Relaxed structures from a DFT study of the reaction SiCl3* → SiCl2* + Cl* (decomposition of an adsorbed fragment; the group's Cl moves to a surface Si atom that is two bonds from its site, and its Si atom bonds to a surface Ge atom that is two bonds from its site) at the two atoms of one dimer (Si-SiCl3 and Si-Cl) on otherwise clean Si0.5Ge0.5(001)-2×1, strained to the lattice of Si (−2.0%)

They can include metastable forms and reference structures, such as a clean host or a free molecule. Learned potentials proposed many of the starting structures, and made any amorphous part.

A slab (Cl4Ge55H32Si58), relaxed in r2SCAN+rVV10 with the first 64 atoms held:
149
Lattice="15.3748 0 0 0 15.3748 0 0 0 25" pbc="T T F"
H 1.922 0.803 6.033
H 5.766 0.766 6
H 9.609 0.803 6.033
H 13.453 0.766 6
H 1.922 3.04 6.033
H 9.609 3.04 6.033
H 5.766 3.078 6
H 13.453 3.078 6
H 1.922 4.647 6.033
H 5.766 4.647 6.033
H 9.609 4.61 6
H 13.453 4.61 6
H 1.922 6.884 6.033
H 5.766 6.884 6.033
H 9.609 6.921 6
H 13.453 6.921 6
H 1.922 8.453 6
H 5.766 8.453 6
H 9.609 8.453 6
H 13.453 8.491 6.033
H 13.453 10.728 6.033
H 1.922 10.765 6
H 5.766 10.765 6
H 9.609 10.765 6
H 1.922 12.335 6.033
H 5.766 12.335 6.033
H 9.609 12.297 6
H 13.453 12.335 6.033
H 1.922 14.571 6.033
H 5.766 14.571 6.033
H 9.609 14.609 6
H 13.453 14.571 6.033
Si 1.922 1.922 7.018
Ge 5.766 1.922 7.018
Si 9.609 1.922 7.018
Ge 13.453 1.922 7.018
Si 1.922 5.766 7.018
Si 5.766 5.766 7.018
Ge 9.609 5.766 7.018
Ge 13.453 5.766 7.018
Ge 1.922 9.609 7.018
Ge 5.766 9.609 7.018
Ge 9.609 9.609 7.018
Si 13.453 9.609 7.018
Si 1.922 13.453 7.018
Si 5.766 13.453 7.018
Ge 9.609 13.453 7.018
Si 13.453 13.453 7.018
Si 0 1.922 8.424
Ge 3.844 1.922 8.424
Si 7.687 1.922 8.424
Ge 11.531 1.922 8.424
Ge 0 5.766 8.424
Si 3.844 5.766 8.424
Ge 7.687 5.766 8.424
Ge 11.531 5.766 8.424
Ge 0 9.609 8.424
Si 3.844 9.609 8.424
Si 7.687 9.609 8.424
Si 11.531 9.609 8.424
Ge 0 13.453 8.424
Ge 3.844 13.453 8.424
Si 7.687 13.453 8.424
Si 11.531 13.453 8.424
Si 7.667 0 9.792
Si 15.318 0.029 9.815
Ge 7.675 3.816 9.834
Si 11.605 3.845 9.83
Ge 15.331 3.814 9.842
Si 3.891 3.867 9.787
Ge 3.823 7.688 9.818
Ge 7.66 7.714 9.843
Ge 11.546 7.719 9.842
Si 15.345 7.686 9.824
Ge 3.877 11.504 9.833
Si 7.701 11.527 9.771
Si 11.563 11.532 9.778
Si 15.368 11.533 9.814
Ge 11.544 15.342 9.865
Ge 3.833 15.373 9.874
Si 1.849 0.028 11.149
Ge 1.976 3.811 11.143
Si 1.867 7.714 11.145
Si 1.907 11.511 11.119
Si 9.627 11.528 11.083
Ge 9.666 3.803 11.167
Si 9.599 7.726 11.166
Si 9.554 15.348 11.162
Si 13.466 0.007 11.303
Ge 5.746 3.837 11.312
Si 13.446 3.829 11.31
Ge 5.732 7.7 11.334
Ge 13.477 7.712 11.324
Ge 5.836 11.53 11.289
Ge 13.473 11.546 11.273
Ge 5.789 15.366 11.322
Si 1.923 1.895 12.526
Si 9.6 1.868 12.528
Ge 1.915 5.782 12.534
Ge 9.666 5.793 12.52
Si 1.904 9.629 12.469
Si 9.648 9.646 12.458
Ge 1.907 13.446 12.494
Si 9.593 13.409 12.466
Si 13.442 1.922 12.69
Si 13.489 9.643 12.743
Si 13.498 13.481 12.708
Ge 5.719 1.919 12.818
Ge 13.489 5.74 12.785
Ge 5.733 5.764 12.803
Ge 5.739 9.628 12.81
Ge 5.793 13.432 12.819
Ge 0.042 1.868 14.044
Si 0.101 9.545 14.005
Si 7.834 9.639 13.984
Si 3.669 9.708 14.04
Ge 11.463 9.698 14.021
Ge 11.474 13.313 13.989
Ge 7.789 1.775 14.125
Si 3.686 2.001 14.087
Ge 11.474 2.061 14.067
Ge 7.784 5.82 14.111
Si 0.096 5.912 14.123
Si 3.743 13.275 14.083
Si 7.842 13.536 14.082
Si 0.05 13.568 14.071
Ge 3.748 5.639 14.218
Ge 11.466 5.696 14.152
Si 2.791 7.701 14.816
Si 0.95 11.562 14.784
Si 0.954 3.893 14.855
Si 8.786 11.57 14.853
Ge 2.853 15.312 14.884
Ge 10.556 15.357 14.872
Ge 8.787 3.808 15.006
Si 10.912 7.734 15.245
Si 8.518 7.785 15.236
Si 0.567 7.766 15.528
Si 8.272 15.297 15.614
Si 11.088 3.843 15.671
Ge 3.224 11.486 15.672
Ge 11.067 11.524 15.706
Ge 0.473 15.371 15.692
Ge 3.215 3.748 15.76
Cl 11.607 7.828 17.199
Cl 5.528 7.973 17.207
Si 7.582 7.929 17.346
Cl 8.167 9.656 18.276
Cl 8.094 6.328 18.506

A slab (Cl4Ge55H34Si58), relaxed in r2SCAN+rVV10 with the first 64 atoms held:
151
Lattice="15.3748 0 0 0 15.3748 0 0 0 25" pbc="T T F"
H 1.922 0.803 6.033
H 5.766 0.766 6
H 9.609 0.803 6.033
H 13.453 0.766 6
H 1.922 3.04 6.033
H 9.609 3.04 6.033
H 5.766 3.078 6
H 13.453 3.078 6
H 1.922 4.647 6.033
H 5.766 4.647 6.033
H 9.609 4.61 6
H 13.453 4.61 6
H 1.922 6.884 6.033
H 5.766 6.884 6.033
H 9.609 6.921 6
H 13.453 6.921 6
H 1.922 8.453 6
H 5.766 8.453 6
H 9.609 8.453 6
H 13.453 8.491 6.033
H 13.453 10.728 6.033
H 1.922 10.765 6
H 5.766 10.765 6
H 9.609 10.765 6
H 1.922 12.335 6.033
H 5.766 12.335 6.033
H 9.609 12.297 6
H 13.453 12.335 6.033
H 1.922 14.571 6.033
H 5.766 14.571 6.033
H 9.609 14.609 6
H 13.453 14.571 6.033
Si 1.922 1.922 7.018
Ge 5.766 1.922 7.018
Si 9.609 1.922 7.018
Ge 13.453 1.922 7.018
Si 1.922 5.766 7.018
Si 5.766 5.766 7.018
Ge 9.609 5.766 7.018
Ge 13.453 5.766 7.018
Ge 1.922 9.609 7.018
Ge 5.766 9.609 7.018
Ge 9.609 9.609 7.018
Si 13.453 9.609 7.018
Si 1.922 13.453 7.018
Si 5.766 13.453 7.018
Ge 9.609 13.453 7.018
Si 13.453 13.453 7.018
Si 0 1.922 8.424
Ge 3.844 1.922 8.424
Si 7.687 1.922 8.424
Ge 11.531 1.922 8.424
Ge 0 5.766 8.424
Si 3.844 5.766 8.424
Ge 7.687 5.766 8.424
Ge 11.531 5.766 8.424
Ge 0 9.609 8.424
Si 3.844 9.609 8.424
Si 7.687 9.609 8.424
Si 11.531 9.609 8.424
Ge 0 13.453 8.424
Ge 3.844 13.453 8.424
Si 7.687 13.453 8.424
Si 11.531 13.453 8.424
Si 7.668 0.003 9.804
Si 15.316 0.029 9.812
Ge 7.667 3.814 9.829
Si 11.619 3.832 9.808
Ge 15.34 3.811 9.84
Si 3.887 3.86 9.779
Ge 3.827 7.694 9.81
Ge 7.667 7.716 9.844
Ge 11.563 7.733 9.824
Si 15.362 7.689 9.815
Ge 3.883 11.5 9.845
Si 7.692 11.524 9.781
Si 11.534 11.524 9.795
Si 15.362 11.533 9.82
Ge 3.84 0.001 9.882
Ge 11.521 15.351 9.876
Si 1.846 0.024 11.146
Ge 1.981 3.811 11.146
Ge 9.683 3.769 11.117
Si 1.877 7.712 11.143
Si 9.627 7.761 11.141
Si 1.904 11.509 11.123
Si 9.597 11.507 11.126
Si 9.538 0.003 11.207
Si 13.457 0.007 11.294
Ge 5.731 3.821 11.302
Si 13.449 3.818 11.295
Ge 5.727 7.713 11.323
Ge 13.495 7.72 11.298
Ge 5.841 11.516 11.323
Ge 13.453 11.543 11.277
Ge 5.795 15.373 11.344
Ge 9.753 5.787 12.372
Si 1.908 1.89 12.521
Ge 1.948 5.785 12.537
Si 1.9 9.623 12.47
Si 9.559 9.615 12.533
Ge 1.901 13.446 12.499
Si 9.546 13.416 12.47
Si 9.531 1.919 12.583
Si 13.431 1.918 12.687
Ge 13.546 5.743 12.735
Ge 5.733 5.764 12.748
Si 13.493 9.631 12.739
Si 13.498 13.486 12.704
Ge 5.789 13.437 12.836
Ge 5.725 1.928 12.854
Ge 5.759 9.602 12.857
Ge 7.884 5.78 13.817
Ge 0.028 1.858 14.041
Ge 11.447 2.002 14.048
Ge 11.512 5.769 14.037
Si 0.1 9.534 14.009
Ge 11.45 9.597 13.995
Si 3.665 9.693 14.039
Ge 11.452 13.409 13.954
Si 3.667 1.987 14.079
Si 0.117 5.913 14.112
Si 7.805 9.56 14.15
Si 3.735 13.266 14.091
Si 7.845 13.496 14.087
Si 0.042 13.567 14.078
Ge 7.767 1.896 14.245
Ge 3.786 5.625 14.227
Si 0.95 3.884 14.834
Si 2.804 7.681 14.819
Si 0.943 11.557 14.782
Ge 2.843 15.3 14.89
Ge 10.448 15.372 14.929
Si 10.844 7.676 15.246
Si 10.839 3.913 15.326
Si 8.455 7.558 15.302
Si 8.378 11.539 15.284
Ge 10.814 11.516 15.328
Ge 8.41 4.032 15.427
Si 0.576 7.755 15.532
Si 8.187 15.299 15.623
Ge 3.199 3.731 15.749
Ge 3.211 11.474 15.672
Ge 0.461 15.368 15.697
H 11.471 3.878 16.674
H 11.424 11.566 16.732
Si 7.836 5.902 16.931
Cl 5.79 5.987 17.219
Cl 11.658 7.739 17.155
Cl 7.607 11.547 17.211
Cl 8.716 5.931 18.787

A slab (Cl4Ge55H32Si58), relaxed in r2SCAN+rVV10 with the first 64 atoms held:
149
Lattice="15.3748 0 0 0 15.3748 0 0 0 25" pbc="T T F"
H 1.922 0.803 6.033
H 5.766 0.766 6
H 9.609 0.803 6.033
H 13.453 0.766 6
H 1.922 3.04 6.033
H 9.609 3.04 6.033
H 5.766 3.078 6
H 13.453 3.078 6
H 1.922 4.647 6.033
H 5.766 4.647 6.033
H 9.609 4.61 6
H 13.453 4.61 6
H 1.922 6.884 6.033
H 5.766 6.884 6.033
H 9.609 6.921 6
H 13.453 6.921 6
H 1.922 8.453 6
H 5.766 8.453 6
H 9.609 8.453 6
H 13.453 8.491 6.033
H 13.453 10.728 6.033
H 1.922 10.765 6
H 5.766 10.765 6
H 9.609 10.765 6
H 1.922 12.335 6.033
H 5.766 12.335 6.033
H 9.609 12.297 6
H 13.453 12.335 6.033
H 1.922 14.571 6.033
H 5.766 14.571 6.033
H 9.609 14.609 6
H 13.453 14.571 6.033
Si 1.922 1.922 7.018
Ge 5.766 1.922 7.018
Si 9.609 1.922 7.018
Ge 13.453 1.922 7.018
Si 1.922 5.766 7.018
Si 5.766 5.766 7.018
Ge 9.609 5.766 7.018
Ge 13.453 5.766 7.018
Ge 1.922 9.609 7.018
Ge 5.766 9.609 7.018
Ge 9.609 9.609 7.018
Si 13.453 9.609 7.018
Si 1.922 13.453 7.018
Si 5.766 13.453 7.018
Ge 9.609 13.453 7.018
Si 13.453 13.453 7.018
Si 0 1.922 8.424
Ge 3.844 1.922 8.424
Si 7.687 1.922 8.424
Ge 11.531 1.922 8.424
Ge 0 5.766 8.424
Si 3.844 5.766 8.424
Ge 7.687 5.766 8.424
Ge 11.531 5.766 8.424
Ge 0 9.609 8.424
Si 3.844 9.609 8.424
Si 7.687 9.609 8.424
Si 11.531 9.609 8.424
Ge 0 13.453 8.424
Ge 3.844 13.453 8.424
Si 7.687 13.453 8.424
Si 11.531 13.453 8.424
Si 7.668 0.003 9.802
Si 15.316 0.029 9.811
Ge 7.67 3.814 9.832
Si 11.619 3.832 9.808
Ge 15.341 3.812 9.84
Si 3.889 3.86 9.779
Ge 3.825 7.695 9.807
Ge 7.666 7.717 9.843
Ge 11.562 7.733 9.825
Si 15.362 7.689 9.814
Ge 3.884 11.5 9.845
Si 7.694 11.525 9.784
Si 11.534 11.524 9.796
Si 15.362 11.532 9.819
Ge 3.838 0.002 9.88
Ge 11.518 15.351 9.878
Si 1.845 0.024 11.145
Ge 1.982 3.811 11.146
Ge 9.686 3.764 11.124
Si 1.877 7.713 11.143
Si 9.626 7.763 11.143
Si 1.904 11.51 11.122
Si 9.599 11.508 11.132
Si 9.535 0.002 11.21
Ge 5.793 -0.001 11.34
Si 13.457 0.007 11.291
Ge 5.732 3.821 11.303
Si 13.451 3.818 11.293
Ge 5.722 7.714 11.319
Ge 13.494 7.717 11.296
Ge 5.84 11.516 11.325
Ge 13.455 11.543 11.275
Ge 9.752 5.785 12.373
Si 1.908 1.89 12.52
Ge 1.947 5.785 12.537
Si 1.899 9.624 12.469
Si 9.555 9.62 12.54
Ge 1.9 13.447 12.498
Si 9.536 13.415 12.478
Si 9.525 1.916 12.593
Si 13.436 1.918 12.683
Ge 13.548 5.742 12.734
Ge 5.731 5.767 12.746
Si 13.495 9.63 12.736
Si 13.5 13.485 12.701
Ge 5.784 13.44 12.835
Ge 5.723 1.926 12.855
Ge 5.756 9.598 12.855
Ge 7.88 5.787 13.816
Ge 0.029 1.857 14.041
Ge 11.521 5.765 14.042
Si 0.099 9.532 14.009
Ge 11.459 9.591 13.998
Si 3.663 9.692 14.038
Ge 11.46 13.4 13.955
Si 3.667 1.986 14.079
Ge 11.458 2.005 14.05
Si 0.118 5.913 14.111
Si 3.733 13.266 14.09
Si 7.833 13.506 14.09
Si 0.041 13.566 14.076
Ge 3.785 5.625 14.226
Si 7.798 9.555 14.152
Ge 7.761 1.887 14.25
Si 0.948 3.883 14.835
Si 2.802 7.68 14.817
Si 0.94 11.556 14.781
Ge 2.841 15.3 14.891
Ge 10.456 15.371 14.913
Si 10.848 7.672 15.249
Si 10.827 3.908 15.309
Si 8.458 7.557 15.307
Si 8.35 11.541 15.278
Ge 10.805 11.513 15.337
Ge 8.399 4.03 15.425
Si 0.574 7.754 15.533
Si 8.193 15.299 15.63
Ge 3.198 3.731 15.748
Ge 3.209 11.474 15.671
Ge 0.458 15.367 15.697
Si 7.831 5.9 16.932
Cl 5.783 5.987 17.212
Cl 11.661 7.742 17.156
Cl 7.558 11.547 17.196
Cl 8.704 5.929 18.79

A slab (Cl4Ge55H32Si58), relaxed in r2SCAN+rVV10 with the first 64 atoms held:
149
Lattice="15.3748 0 0 0 15.3748 0 0 0 25" pbc="T T F"
H 1.922 0.803 6.033
H 5.766 0.766 6
H 9.609 0.803 6.033
H 13.453 0.766 6
H 1.922 3.04 6.033
H 9.609 3.04 6.033
H 5.766 3.078 6
H 13.453 3.078 6
H 1.922 4.647 6.033
H 5.766 4.647 6.033
H 9.609 4.61 6
H 13.453 4.61 6
H 1.922 6.884 6.033
H 5.766 6.884 6.033
H 9.609 6.921 6
H 13.453 6.921 6
H 1.922 8.453 6
H 5.766 8.453 6
H 9.609 8.453 6
H 13.453 8.491 6.033
H 13.453 10.728 6.033
H 1.922 10.765 6
H 5.766 10.765 6
H 9.609 10.765 6
H 1.922 12.335 6.033
H 5.766 12.335 6.033
H 9.609 12.297 6
H 13.453 12.335 6.033
H 1.922 14.571 6.033
H 5.766 14.571 6.033
H 9.609 14.609 6
H 13.453 14.571 6.033
Si 1.922 1.922 7.018
Ge 5.766 1.922 7.018
Si 9.609 1.922 7.018
Ge 13.453 1.922 7.018
Si 1.922 5.766 7.018
Si 5.766 5.766 7.018
Ge 9.609 5.766 7.018
Ge 13.453 5.766 7.018
Ge 1.922 9.609 7.018
Ge 5.766 9.609 7.018
Ge 9.609 9.609 7.018
Si 13.453 9.609 7.018
Si 1.922 13.453 7.018
Si 5.766 13.453 7.018
Ge 9.609 13.453 7.018
Si 13.453 13.453 7.018
Si 0 1.922 8.424
Ge 3.844 1.922 8.424
Si 7.687 1.922 8.424
Ge 11.531 1.922 8.424
Ge 0 5.766 8.424
Si 3.844 5.766 8.424
Ge 7.687 5.766 8.424
Ge 11.531 5.766 8.424
Ge 0 9.609 8.424
Si 3.844 9.609 8.424
Si 7.687 9.609 8.424
Si 11.531 9.609 8.424
Ge 0 13.453 8.424
Ge 3.844 13.453 8.424
Si 7.687 13.453 8.424
Si 11.531 13.453 8.424
Si 7.671 -0.001 9.799
Si 15.318 0.028 9.808
Ge 15.332 3.82 9.837
Si 3.888 3.874 9.789
Ge 3.834 7.682 9.817
Ge 7.667 7.711 9.849
Ge 11.566 7.704 9.826
Si 15.359 7.686 9.817
Si -0.001 11.534 9.807
Ge 3.864 11.506 9.821
Si 7.694 11.537 9.774
Si 11.572 11.546 9.769
Ge 7.657 3.811 9.852
Si 11.572 3.84 9.856
Ge 11.53 15.338 9.872
Ge 3.842 15.372 9.88
Si 1.848 0.032 11.142
Ge 1.973 3.82 11.147
Si 1.877 7.718 11.141
Si 9.63 7.686 11.139
Si 1.905 11.511 11.119
Si 9.637 11.541 11.062
Ge 9.626 3.833 11.234
Si 9.544 15.32 11.196
Si 13.463 0.004 11.289
Ge 5.729 3.876 11.335
Si 13.443 3.854 11.293
Ge 5.735 7.679 11.34
Ge 13.493 7.717 11.303
Ge 5.811 11.514 11.268
Ge 13.481 11.54 11.257
Ge 5.803 15.361 11.34
Si 9.701 9.633 12.35
Si 1.913 1.897 12.52
Ge 1.91 5.793 12.54
Si 1.918 9.629 12.47
Si 9.532 13.393 12.536
Ge 1.884 13.453 12.486
Si 9.571 1.819 12.587
Si 13.479 1.94 12.643
Ge 9.574 5.827 12.603
Si 13.496 9.638 12.721
Si 13.498 13.474 12.687
Ge 5.683 1.934 12.805
Ge 13.486 5.76 12.776
Ge 5.748 9.618 12.782
Ge 5.751 13.401 12.818
Ge 5.792 5.786 12.878
Si 7.913 9.627 13.779
Ge 0.042 1.883 14.039
Ge 11.524 2.109 13.995
Si 0.099 9.546 13.986
Si 3.686 9.711 14.039
Ge 11.466 9.733 13.957
Ge 11.486 13.271 13.975
Si 3.666 2.009 14.088
Ge 11.459 5.823 14.127
Si 0.086 5.934 14.128
Si 3.706 13.27 14.079
Si 0.03 13.582 14.062
Ge 7.708 2.081 14.166
Ge 3.753 5.649 14.217
Si 7.75 13.235 14.154
Ge 7.803 5.777 14.298
Si 2.794 7.71 14.82
Si 0.922 11.572 14.757
Ge 10.807 0.003 14.855
Si 0.945 3.913 14.851
Ge 2.842 15.316 14.878
Si 8.437 15.341 14.857
Si 10.85 7.83 15.229
Si 8.457 7.919 15.282
Si 8.523 11.3 15.294
Si 10.768 3.914 15.359
Si 0.565 7.787 15.53
Ge 0.456 0.006 15.686
Ge 3.178 11.489 15.659
Ge 11.01 11.487 15.654
Ge 3.201 3.761 15.754
Ge 8.319 3.864 15.812
Si 7.8 9.616 16.84
Cl 11.66 7.924 17.139
Cl 5.744 9.495 17.086
Cl 11.812 3.75 17.155
Cl 8.615 9.666 18.728

A slab (Cl4Ge55H32Si58), relaxed in r2SCAN+rVV10 with the first 64 atoms held:
149
Lattice="15.3748 0 0 0 15.3748 0 0 0 25" pbc="T T F"
H 1.922 0.803 6.033
H 5.766 0.766 6
H 9.609 0.803 6.033
H 13.453 0.766 6
H 1.922 3.04 6.033
H 9.609 3.04 6.033
H 5.766 3.078 6
H 13.453 3.078 6
H 1.922 4.647 6.033
H 5.766 4.647 6.033
H 9.609 4.61 6
H 13.453 4.61 6
H 1.922 6.884 6.033
H 5.766 6.884 6.033
H 9.609 6.921 6
H 13.453 6.921 6
H 1.922 8.453 6
H 5.766 8.453 6
H 9.609 8.453 6
H 13.453 8.491 6.033
H 13.453 10.728 6.033
H 1.922 10.765 6
H 5.766 10.765 6
H 9.609 10.765 6
H 1.922 12.335 6.033
H 5.766 12.335 6.033
H 9.609 12.297 6
H 13.453 12.335 6.033
H 1.922 14.571 6.033
H 5.766 14.571 6.033
H 9.609 14.609 6
H 13.453 14.571 6.033
Si 1.922 1.922 7.018
Ge 5.766 1.922 7.018
Si 9.609 1.922 7.018
Ge 13.453 1.922 7.018
Si 1.922 5.766 7.018
Si 5.766 5.766 7.018
Ge 9.609 5.766 7.018
Ge 13.453 5.766 7.018
Ge 1.922 9.609 7.018
Ge 5.766 9.609 7.018
Ge 9.609 9.609 7.018
Si 13.453 9.609 7.018
Si 1.922 13.453 7.018
Si 5.766 13.453 7.018
Ge 9.609 13.453 7.018
Si 13.453 13.453 7.018
Si 0 1.922 8.424
Ge 3.844 1.922 8.424
Si 7.687 1.922 8.424
Ge 11.531 1.922 8.424
Ge 0 5.766 8.424
Si 3.844 5.766 8.424
Ge 7.687 5.766 8.424
Ge 11.531 5.766 8.424
Ge 0 9.609 8.424
Si 3.844 9.609 8.424
Si 7.687 9.609 8.424
Si 11.531 9.609 8.424
Ge 0 13.453 8.424
Ge 3.844 13.453 8.424
Si 7.687 13.453 8.424
Si 11.531 13.453 8.424
Si 7.67 -0.001 9.806
Si 15.315 0.025 9.808
Ge 7.66 3.819 9.835
Ge 15.327 3.816 9.84
Si 3.891 3.871 9.792
Si 11.584 3.851 9.84
Ge 3.822 7.684 9.809
Ge 7.669 7.709 9.849
Ge 11.561 7.7 9.831
Si 15.359 7.687 9.815
Si 0 11.535 9.814
Ge 3.881 11.509 9.832
Si 7.702 11.532 9.772
Si 11.579 11.543 9.765
Ge 11.52 15.342 9.881
Ge 3.834 15.367 9.878
Si 1.843 0.023 11.145
Ge 1.971 3.813 11.143
Si 1.874 7.718 11.144
Si 1.914 11.511 11.12
Si 9.646 11.563 11.052
Ge 9.635 3.826 11.188
Si 9.625 7.709 11.156
Si 9.534 15.321 11.22
Si 13.436 3.832 11.303
Ge 5.745 3.851 11.332
Ge 5.724 7.71 11.319
Ge 13.495 7.725 11.3
Ge 5.834 11.536 11.291
Ge 13.48 11.551 11.267
Ge 5.789 15.333 11.334
Si 13.461 15.364 11.289
Si 9.716 9.657 12.356
Si 1.916 1.893 12.516
Si 9.591 1.892 12.545
Ge 1.91 5.786 12.534
Si 1.924 9.629 12.472
Ge 1.891 13.447 12.498
Si 9.538 13.376 12.539
Ge 9.606 5.798 12.589
Si 13.468 1.91 12.656
Si 13.498 9.642 12.726
Si 13.466 13.479 12.715
Ge 5.682 1.903 12.798
Ge 5.724 5.797 12.822
Ge 13.513 5.758 12.756
Ge 5.759 9.626 12.791
Ge 5.808 13.412 12.869
Si 7.929 9.658 13.784
Ge 0.044 1.876 14.037
Ge 11.509 1.927 14.02
Si 0.106 9.557 13.983
Si 3.693 9.716 14.043
Ge 11.473 9.733 13.974
Ge 11.455 13.222 14.014
Ge 7.73 1.753 14.118
Si 3.666 1.993 14.083
Ge 11.498 5.815 14.118
Si 0.094 5.937 14.13
Si 3.728 13.27 14.083
Si 0.021 13.587 14.066
Ge 3.736 5.649 14.223
Ge 7.718 5.954 14.232
Si 7.84 13.362 14.195
Si 0.945 3.909 14.843
Si 2.796 7.721 14.823
Si 0.925 11.583 14.762
Ge 2.844 15.302 14.887
Ge 10.531 15.268 14.873
Ge 8.477 3.831 15.098
Si 10.884 7.813 15.238
Si 10.906 3.84 15.282
Si 8.501 7.976 15.312
Si 8.529 11.347 15.286
Si 0.568 7.794 15.526
Si 8.253 15.261 15.569
Ge 0.461 0.006 15.691
Ge 3.183 11.493 15.663
Ge 11.017 11.455 15.733
Ge 3.203 3.747 15.752
Si 7.792 9.683 16.842
Cl 11.686 7.878 17.149
Cl 5.739 9.483 17.072
Cl 11.529 3.735 17.25
Cl 8.597 9.698 18.734

A slab (Cl4Ge55H32Si58), relaxed in r2SCAN+rVV10 with the first 64 atoms held:
149
Lattice="15.3748 0 0 0 15.3748 0 0 0 25" pbc="T T F"
H 1.922 0.803 6.033
H 5.766 0.766 6
H 9.609 0.803 6.033
H 13.453 0.766 6
H 1.922 3.04 6.033
H 9.609 3.04 6.033
H 5.766 3.078 6
H 13.453 3.078 6
H 1.922 4.647 6.033
H 5.766 4.647 6.033
H 9.609 4.61 6
H 13.453 4.61 6
H 1.922 6.884 6.033
H 5.766 6.884 6.033
H 9.609 6.922 6
H 13.453 6.922 6
H 1.922 8.453 6
H 5.766 8.453 6
H 9.609 8.453 6
H 13.453 8.491 6.033
H 13.453 10.728 6.033
H 1.922 10.765 6
H 5.766 10.765 6
H 9.609 10.765 6
H 1.922 12.335 6.033
H 5.766 12.335 6.033
H 9.609 12.297 6
H 13.453 12.335 6.033
H 1.922 14.571 6.033
H 5.766 14.571 6.033
H 9.609 14.609 6
H 13.453 14.571 6.033
Si 1.922 1.922 7.018
Ge 5.766 1.922 7.018
Si 9.609 1.922 7.018
Ge 13.453 1.922 7.018
Si 1.922 5.766 7.018
Si 5.766 5.766 7.018
Ge 9.609 5.766 7.018
Ge 13.453 5.766 7.018
Ge 1.922 9.609 7.018
Ge 5.766 9.609 7.018
Ge 9.609 9.609 7.018
Si 13.453 9.609 7.018
Si 1.922 13.453 7.018
Si 5.766 13.453 7.018
Ge 9.609 13.453 7.018
Si 13.453 13.453 7.018
Si 0 1.922 8.424
Ge 3.844 1.922 8.424
Si 7.687 1.922 8.424
Ge 11.531 1.922 8.424
Ge 0 5.766 8.424
Si 3.844 5.766 8.424
Ge 7.687 5.766 8.424
Ge 11.531 5.766 8.424
Ge 0 9.609 8.424
Si 3.844 9.609 8.424
Si 7.687 9.609 8.424
Si 11.531 9.609 8.424
Ge 0 13.453 8.424
Ge 3.844 13.453 8.424
Si 7.687 13.453 8.424
Si 11.531 13.453 8.424
Si 7.665 0.003 9.802
Si 15.315 0.027 9.813
Ge 7.664 3.815 9.828
Si 11.62 3.833 9.807
Ge 15.342 3.812 9.838
Si 3.887 3.86 9.78
Ge 3.824 7.695 9.811
Ge 7.663 7.715 9.843
Ge 11.562 7.734 9.827
Si 15.357 7.691 9.818
Ge 3.883 11.5 9.845
Si 7.698 11.526 9.783
Si 11.54 11.524 9.798
Si 15.36 11.532 9.82
Ge 3.838 0.001 9.883
Ge 11.523 15.349 9.877
Si 1.845 0.023 11.147
Ge 1.981 3.808 11.146
Ge 9.681 3.773 11.112
Si 1.874 7.712 11.144
Si 9.62 7.759 11.14
Si 1.903 11.507 11.122
Si 9.602 11.511 11.133
Si 9.535 0.004 11.201
Ge 5.795 0.001 11.344
Si 13.458 -0.001 11.298
Ge 5.731 3.821 11.303
Si 13.453 3.819 11.291
Ge 5.726 7.71 11.325
Ge 13.491 7.729 11.306
Ge 5.845 11.515 11.319
Ge 13.458 11.543 11.284
Ge 9.753 5.786 12.377
Si 1.906 1.889 12.524
Ge 1.946 5.783 12.536
Si 1.897 9.624 12.471
Si 9.583 9.616 12.539
Ge 1.901 13.444 12.496
Si 9.578 13.423 12.484
Si 9.527 1.921 12.57
Si 13.438 1.917 12.675
Ge 13.551 5.744 12.729
Si 13.486 13.482 12.718
Ge 5.731 5.763 12.753
Si 13.472 9.638 12.757
Ge 5.786 13.433 12.832
Ge 5.724 1.929 12.857
Ge 5.757 9.605 12.855
Ge 7.882 5.773 13.824
Ge 0.025 1.855 14.044
Ge 11.45 1.983 14.018
Ge 11.524 5.785 14.036
Si 0.093 9.536 14.009
Si 3.662 9.696 14.041
Ge 11.436 9.678 14.042
Ge 11.462 13.309 14.012
Si 3.667 1.991 14.083
Si 0.117 5.911 14.112
Si 3.732 13.27 14.089
Si 7.835 13.523 14.098
Si 0.042 13.563 14.074
Ge 7.771 1.886 14.24
Ge 3.78 5.626 14.226
Si 7.795 9.537 14.167
Si 0.945 3.881 14.838
Si 2.8 7.683 14.818
Si 0.94 11.555 14.785
Si 8.761 11.538 14.889
Ge 2.841 15.305 14.891
Ge 10.497 15.331 14.902
Si 10.876 7.706 15.242
Si 10.843 3.902 15.288
Si 8.491 7.544 15.301
Ge 8.414 4.023 15.434
Si 0.573 7.756 15.529
Si 8.233 15.311 15.638
Ge 3.211 11.478 15.671
Ge 11.048 11.514 15.708
Ge 0.459 15.364 15.697
Ge 3.196 3.735 15.752
Si 7.855 5.903 16.939
Cl 11.741 3.814 17.156
Cl 5.802 5.992 17.193
Cl 11.666 7.755 17.159
Cl 8.699 5.942 18.807
